Relaxed point defects in Ge2SeS (Pmc21)

Each is one defect in a periodic cell, named by the atoms that it adds and removes. Nearby atoms may have rearranged, and its site needn't be the most stable one. Unless it was free, the lattice is the bulk crystal's, which may come from another functional.

Ge in place of one S atom (Ge25S11Se12), loosely relaxed in r2SCAN+rVV10:
48
Lattice="-3.7029 8.9983 0 -11.1088 0 0 0 -4.4991 10.748" pbc="T T T"
Ge -7.353 0.545 0.047
Ge -7.314 4.98 0.025
Ge -3.594 4.971 0.041
Ge -3.611 0.506 0.079
Ge -11.022 0.556 0.053
Ge -9.345 1.737 2.547
Ge -5.609 1.553 2.649
Ge -1.926 1.559 2.651
Ge -5.601 6.057 2.747
Se -11.211 3.356 2.754
Se -7.454 3.351 2.767
Ge -12.998 6.131 2.812
Ge -9.398 6.2 2.79
Se -3.764 3.286 2.871
Se -3.768 -1.227 3.071
Se -0.079 -1.255 3.167
Se -7.552 -1.109 3.283
Ge -9.277 1.064 4.938
S -1.922 1.123 5.038
S -5.524 1.173 5.052
S -5.666 5.348 5.05
S -12.974 5.378 5.104
S -9.303 5.41 5.061
Ge -11.086 3.799 5.219
Ge -7.54 3.779 5.239
Ge -3.764 3.818 5.378
Ge -3.737 -0.393 5.5
Ge -11.219 -0.427 5.598
Ge -7.343 -0.319 5.806
Ge -9.217 -1.643 7.924
Ge -1.848 -1.653 7.954
Ge -5.489 -1.647 8.02
Ge -12.936 2.964 8.087
Ge -9.213 3.023 8.145
Ge -5.479 3.016 8.123
Se -3.662 -3.401 8.348
Se -11.067 -3.319 8.288
Se -7.356 -3.328 8.303
Se -11.055 1.263 8.302
Se -7.329 1.302 8.338
Se -3.656 1.255 8.352
S -1.778 -1.067 10.316
S -9.181 -1.042 10.264
S -5.487 -1.054 10.376
S -12.902 3.482 10.447
S -5.466 3.445 10.487
S -9.223 3.459 10.498
Ge -11.021 0.478 10.728

Ge in place of one S atom (Ge25S11Se12, charge +2), relaxed in r2SCAN+rVV10:
48
Lattice="-3.7029 8.9983 0 -11.1088 0 0 0 -4.4991 10.748" pbc="T T T"
Ge -3.612 5.048 0.018
Ge -11.153 5.118 0.025
Ge -7.218 5.132 0.048
Ge -11.089 0.303 0.092
Ge -3.633 0.305 0.13
Ge -7.364 0.411 0.091
Ge -9.393 2.014 1.621
Ge -1.948 1.714 2.537
Ge -13.074 6.055 2.61
Se -11.214 3.427 2.738
Ge -5.625 1.469 2.815
Ge -5.835 5.874 2.825
Se -3.95 7.585 2.768
Ge -9.465 6.298 2.918
Se -3.791 -1.165 3.002
Se -7.788 -0.991 2.982
Se -3.892 3.33 2.974
Se -7.733 2.827 3.371
Ge -8.762 0.728 4.569
S -1.748 1.095 4.882
S -13.008 5.48 4.992
Ge -11.053 -0.451 5.099
S -5.336 1.052 5.208
S -5.581 5.586 5.197
S -9.382 5.683 5.203
Ge -11.127 3.95 5.283
Ge -3.725 3.944 5.445
Ge -3.503 -0.491 5.451
Ge -7.461 4.304 6.008
Ge -7.064 -0.272 6.127
Ge -1.758 -1.579 8.035
Ge -12.925 2.905 7.961
Ge -5.486 2.934 7.996
Ge -9.219 -1.654 8.097
Ge -9.324 2.914 8.052
Ge -5.518 -1.604 8.16
Se -11.076 1.155 8.245
Se -7.368 1.238 8.268
Se -3.663 1.216 8.276
Se -11.049 -3.316 8.418
Se -7.358 -3.315 8.4
Se -3.634 -3.299 8.373
S -1.818 -1.022 10.379
S -5.555 3.248 10.377
S -9.231 3.329 10.419
S -12.898 3.378 10.352
S -5.505 -1.018 10.483
S -9.175 -0.926 10.46

Ge in place of one S atom (Ge25S11Se12, charge +1, atomic moments summing to 0.7 μB), loosely relaxed in r2SCAN+rVV10:
48
Lattice="-3.7029 8.9983 0 -11.1088 0 0 0 -4.4991 10.748" pbc="T T T"
Ge -11.043 0.532 0.043
Ge -7.37 0.505 0.044
Ge -3.661 0.518 0.032
Ge -11.077 4.969 0.045
Ge -7.337 4.905 0.112
Ge -3.651 4.927 0.076
Ge -9.279 1.834 2.427
Ge -1.847 1.604 2.639
Ge -13.036 6.075 2.608
Ge -5.728 5.998 2.661
Ge -5.64 1.57 2.77
Se -3.764 3.254 2.929
Se -11.157 3.383 2.932
Se -7.44 3.429 2.915
Ge -9.434 6.243 2.883
Se -3.855 7.655 2.878
Se -3.794 -1.174 3.042
Se -7.707 -1.064 3.099
Ge -9 0.559 4.609
S -1.728 1.023 4.984
S -13.028 5.521 4.991
S -5.626 5.482 5.031
S -5.379 1.157 5.197
S -9.34 5.609 5.157
Ge -11.112 -0.706 5.279
Ge -3.741 3.942 5.399
Ge -11.186 3.999 5.438
Ge -7.5 4.001 5.436
Ge -3.562 -0.461 5.48
Ge -7.13 -0.074 6.18
Ge -5.534 -1.683 8
Ge -9.252 -1.618 8.008
Ge -1.833 -1.61 7.988
Ge -12.961 2.892 8.068
Ge -9.339 2.96 8.075
Ge -5.478 3.01 8.096
Se -3.655 -3.37 8.282
Se -11.078 -3.313 8.289
Se -7.402 -3.344 8.282
Se -11.098 1.184 8.316
Se -3.701 1.214 8.376
Se -7.38 1.324 8.36
S -5.535 -1.107 10.344
S -9.206 -1.091 10.356
S -1.812 -1.094 10.367
S -9.239 3.446 10.409
S -12.918 3.458 10.41
S -5.511 3.47 10.441
